Relaxed structures from a DFT study of the reaction Ge (adatom) + As (top layer) → Ge (top layer) + As (adatom) (incorporation of an adatom) on clean Si(001)-2×1, with its top layer of As

They can include metastable forms and reference structures, such as a clean host or a free molecule. Learned potentials proposed many of the starting structures, and made any amorphous part.

A slab (As16GeH32Si96), relaxed in r2SCAN+rVV10 with the first 64 atoms held:
145
Lattice="15.3748 0 0 0 15.3748 0 0 0 22.5" pbc="T T F"
H 1.922 0.789 6
H 5.766 0.789 6
H 9.609 0.789 6
H 13.453 0.789 6
H 1.922 3.055 6
H 5.766 3.055 6
H 9.609 3.055 6
H 13.453 3.055 6
H 1.922 4.633 6
H 5.766 4.633 6
H 9.609 4.633 6
H 13.453 4.633 6
H 1.922 6.899 6
H 5.766 6.899 6
H 9.609 6.899 6
H 13.453 6.899 6
H 1.922 8.476 6
H 5.766 8.476 6
H 9.609 8.476 6
H 13.453 8.476 6
H 1.922 10.742 6
H 5.766 10.742 6
H 9.609 10.742 6
H 13.453 10.742 6
H 1.922 12.32 6
H 5.766 12.32 6
H 9.609 12.32 6
H 13.453 12.32 6
H 1.922 14.586 6
H 5.766 14.586 6
H 9.609 14.586 6
H 13.453 14.586 6
Si 1.922 1.922 6.968
Si 5.766 1.922 6.968
Si 9.609 1.922 6.968
Si 13.453 1.922 6.968
Si 1.922 5.766 6.968
Si 5.766 5.766 6.968
Si 9.609 5.766 6.968
Si 13.453 5.766 6.968
Si 1.922 9.609 6.968
Si 5.766 9.609 6.968
Si 9.609 9.609 6.968
Si 13.453 9.609 6.968
Si 1.922 13.453 6.968
Si 5.766 13.453 6.968
Si 9.609 13.453 6.968
Si 13.453 13.453 6.968
Si 0 1.922 8.327
Si 3.844 1.922 8.327
Si 7.687 1.922 8.327
Si 11.531 1.922 8.327
Si 0 5.766 8.327
Si 3.844 5.766 8.327
Si 7.687 5.766 8.327
Si 11.531 5.766 8.327
Si 0 9.609 8.327
Si 3.844 9.609 8.327
Si 7.687 9.609 8.327
Si 11.531 9.609 8.327
Si 0 13.453 8.327
Si 3.844 13.453 8.327
Si 7.687 13.453 8.327
Si 11.531 13.453 8.327
Si 3.888 0 9.683
Si 7.646 0 9.684
Si 11.575 0 9.683
Si 15.333 0 9.683
Si 3.883 3.841 9.679
Si 7.64 3.842 9.679
Si 11.576 3.843 9.679
Si 15.336 3.841 9.679
Si 3.893 7.687 9.69
Si 7.653 7.687 9.695
Si 11.561 7.687 9.697
Si 15.329 7.687 9.687
Si 3.884 11.534 9.679
Si 7.64 11.533 9.679
Si 11.576 11.532 9.679
Si 15.336 11.533 9.679
Si 1.923 0 10.932
Si 9.612 0 10.934
Si 1.922 3.842 10.932
Si 9.608 3.842 10.921
Si 1.922 7.687 10.933
Si 1.922 11.532 10.932
Si 9.608 11.533 10.92
Si 9.606 7.687 10.977
Si 5.758 3.836 11.142
Si 13.459 3.835 11.141
Si 5.758 11.539 11.142
Si 13.459 11.54 11.141
Si 5.766 0 11.151
Si 13.454 0 11.151
Si 5.775 7.687 11.164
Si 13.446 7.687 11.157
Si 1.923 1.921 12.229
Si 9.611 1.925 12.225
Si 1.922 5.764 12.228
Si 1.922 9.61 12.228
Si 9.611 13.449 12.225
Si 1.924 13.453 12.229
Si 9.59 5.74 12.258
Si 9.59 9.635 12.257
Si 5.767 1.92 12.567
Si 13.456 1.92 12.568
Si 5.763 5.745 12.563
Si 13.468 5.749 12.558
Si 5.763 9.629 12.563
Si 13.468 9.626 12.558
Si 5.767 13.455 12.567
Si 13.456 13.454 12.568
Si 0.173 1.921 13.744
Si 3.674 1.921 13.743
Si 7.862 1.913 13.744
Si 11.362 1.919 13.744
Si 11.382 5.66 13.737
Si 0.176 5.761 13.746
Si 3.673 5.76 13.74
Si 0.176 9.614 13.746
Si 3.673 9.614 13.74
Si 11.381 9.714 13.737
Si 0.173 13.454 13.744
Si 3.675 13.454 13.744
Si 7.862 13.462 13.744
Si 11.362 13.455 13.744
Si 7.826 5.673 13.782
Si 7.827 9.703 13.781
Ge 8.366 7.688 15.028
As 10.937 7.687 14.994
As 0.645 0 15.172
As 3.202 0 15.171
As 8.331 0 15.164
As 10.89 0 15.168
As 0.645 3.841 15.174
As 3.202 3.842 15.171
As 8.332 3.788 15.215
As 10.885 3.808 15.216
As 0.646 7.688 15.17
As 3.205 7.687 15.165
As 0.645 11.534 15.174
As 3.202 11.532 15.171
As 8.331 11.587 15.215
As 10.884 11.566 15.217
As 9.656 7.686 17.009
